Relaxed structures: Pm-3m LaB6(111) on Im-3m Na(111)

1 cell of LaB6(111) on 1 of Na(111), with [01-1] along [10-1]; the film is strained by +0.9% and +0.9% in the plane and −0.6% along its normal. The learned potential PET-MAD placed the film on the substrate, for up to three pairs of terminations. DFT then relaxed up to 6 Å on each side of the interface, with the rest of the substrate held and the rest of the film rigid, and the same atoms of each slab alone.

The interface (30 B, 5 La and 10 Na atoms), relaxed in r2SCAN+rVV10:
45
Lattice="5.9162 0 0 -2.9581 5.1236 0 0 0 35.84" pbc="T T F"
Na 0.008 0.001 6.726
Na 2.958 1.712 7.915
Na -0.002 3.417 8.897
Na 2.955 5.123 10.201
Na 2.955 1.707 11.45
Na -0.006 3.414 12.64
Na 2.952 5.12 13.791
Na 2.949 1.703 15.07
Na -0.011 3.408 16.314
Na 2.947 5.114 17.268
B -0.022 2.455 18.918
B -0.845 3.886 18.913
B 0.807 3.885 18.919
La 2.947 1.696 19.396
B -0.019 1.016 19.74
B -2.092 4.607 19.733
B 2.054 4.602 19.74
B 0.871 0.504 21.186
B 5.015 0.498 21.187
B 2.948 4.09 21.186
La -0.017 3.409 21.689
B 2.057 1.184 22.145
B 3.832 1.181 22.146
B 2.954 2.723 22.145
B 2.94 0.669 23.58
B 2.067 2.214 23.576
B 3.841 2.201 23.579
La 2.95 5.11 24.062
B -0.869 2.881 24.526
B 0.874 2.919 24.523
B -0.026 4.409 24.525
B -0.005 2.383 25.978
B -0.893 3.908 25.977
B 0.873 3.915 25.979
La 2.958 1.692 26.385
B -0.004 0.994 26.942
B -2.095 4.605 26.941
B 2.076 4.61 26.944
B 0.861 0.488 28.423
B 5.046 0.488 28.428
B 2.95 4.111 28.423
La -0.009 3.392 28.733
B 2.145 1.226 29.132
B 3.762 1.232 29.135
B 2.953 2.631 29.138

The strained slab of Pm-3m LaB6(111) alone (30 B and 5 La atoms), relaxed in r2SCAN+rVV10:
35
Lattice="5.9162 0 0 -2.9581 5.1236 0 0 0 24" pbc="T T F"
B -0.029 2.474 6.915
B -0.837 3.879 6.908
B 0.784 3.878 6.916
La 2.943 1.695 7.343
B -0.025 1.005 7.661
B -2.11 4.614 7.652
B 2.058 4.609 7.662
B 0.861 0.501 9.119
B 5.01 0.499 9.119
B 2.942 4.097 9.12
La -0.017 3.404 9.696
B 2.051 1.188 10.086
B 3.822 1.184 10.085
B 2.945 2.723 10.086
B 2.933 0.673 11.529
B 2.062 2.214 11.526
B 3.832 2.201 11.529
La 2.944 5.111 12.014
B -0.876 2.881 12.477
B 0.868 2.919 12.474
B -0.032 4.409 12.476
B -0.012 2.384 13.929
B -0.899 3.909 13.928
B 0.866 3.915 13.93
La 2.951 1.693 14.336
B -0.011 0.994 14.893
B -2.101 4.606 14.892
B 2.07 4.61 14.895
B 0.855 0.488 16.374
B 5.04 0.488 16.379
B 2.943 4.112 16.375
La -0.015 3.393 16.684
B 2.139 1.227 17.084
B 3.756 1.232 17.086
B 2.946 2.631 17.089
